Relaxed surfaces of Cu2Sn (P63/mmc)

Miller indices refer to the conventional cell with roughly a = 4.4 Å, c = 5.3 Å. A slab's termination, or an adsorbate's site, needn't be the most stable one. Unless it was free, the lattice is the bulk crystal's, which may come from another functional.

A (0001) slab (24 Cu and 12 Sn atoms), relaxed in r2SCAN+rVV10 with the first 14 atoms held:
36
Lattice="4.4182 0 0 0 7.6526 0 0 0 30.6838" pbc="T T F"
Cu 0 0 12.608
Cu 2.209 3.826 12.608
Sn 2.209 1.275 13.975
Cu 0 2.551 13.975
Sn 0 5.102 13.975
Cu 2.209 6.377 13.975
Cu 0 0 15.342
Cu 2.209 3.826 15.342
Cu 2.209 1.275 16.709
Sn 0 2.551 16.709
Cu 0 5.102 16.709
Sn 2.209 6.377 16.709
Cu 0 0 18.076
Cu 2.209 3.826 18.076
Sn 2.209 1.275 7.845
Sn 0 4.927 8.03
Cu 0 7.542 8.109
Cu 2.209 6.375 8.442
Cu 0 2.438 8.459
Cu 2.209 2.331 10.308
Cu 2.209 4.839 10.294
Cu 0 1.028 10.392
Cu 0 6.18 10.37
Sn 0 3.575 11.093
Sn 2.209 7.397 11.142
Sn 0 4.082 19.542
Sn 2.209 0.251 19.591
Cu 2.209 2.798 20.292
Cu 2.209 5.299 20.314
Cu 0 1.495 20.376
Cu 0 6.64 20.389
Cu 2.209 1.388 22.225
Cu 0 5.104 22.242
Cu 2.209 3.937 22.575
Sn 2.209 6.552 22.654
Sn 0 2.551 22.839

A (0001) slab (12 Cu and 6 Sn atoms), relaxed in r2SCAN+rVV10 with the first 6 atoms held:
18
Lattice="4.4182 0 0 -2.2091 3.8263 0 0 0 29.3168" pbc="T T F"
Cu 2.209 1.275 12.608
Sn 0 2.551 12.608
Cu 0 0 13.975
Sn 2.209 1.275 15.342
Cu 0 2.551 15.342
Cu 0 0 16.709
Sn 0 2.551 6.637
Cu 2.209 1.275 7.388
Cu 0 0 8.608
Cu 0 2.551 9.229
Sn 2.209 1.275 9.965
Cu 0 0 11.325
Sn 0 2.551 18.058
Cu 0 0 19.125
Cu 2.209 1.275 19.572
Cu 0 2.551 20.711
Cu 0 0 21.474
Sn 2.209 1.275 22.179

A (10-12) slab (20 Cu and 10 Sn atoms), relaxed in r2SCAN+rVV10 with the first 6 atoms held:
30
Lattice="4.4182 0 0 0 9.4053 0 0 0 23.9194" pbc="T T F"
Cu 2.209 4.525 11.589
Sn 0 9.228 11.589
Cu 2.209 1.655 11.96
Cu 0 6.358 11.96
Sn 0 3.488 12.33
Cu 2.209 8.19 12.33
Sn 0 8.733 6.512
Sn 0 5.719 7.119
Cu 2.209 7.236 7.583
Cu 2.209 0.245 7.654
Cu 0 3.312 8.268
Cu 2.209 4.741 8.309
Cu 0 0.853 8.82
Cu 0 7.806 9.129
Sn 2.209 2.392 9.33
Cu 0 5.08 9.936
Cu 2.209 9.26 10.032
Sn 2.209 6.635 10.153
Sn 2.209 6.081 13.766
Cu 2.209 3.456 13.887
Cu 0 7.635 13.984
Sn 2.209 0.918 14.589
Cu 0 4.909 14.79
Cu 0 2.457 15.099
Cu 2.209 7.974 15.611
Cu 0 9.404 15.651
Cu 2.209 3.065 16.266
Cu 2.209 5.48 16.337
Sn 0 6.996 16.801
Sn 0 3.982 17.407
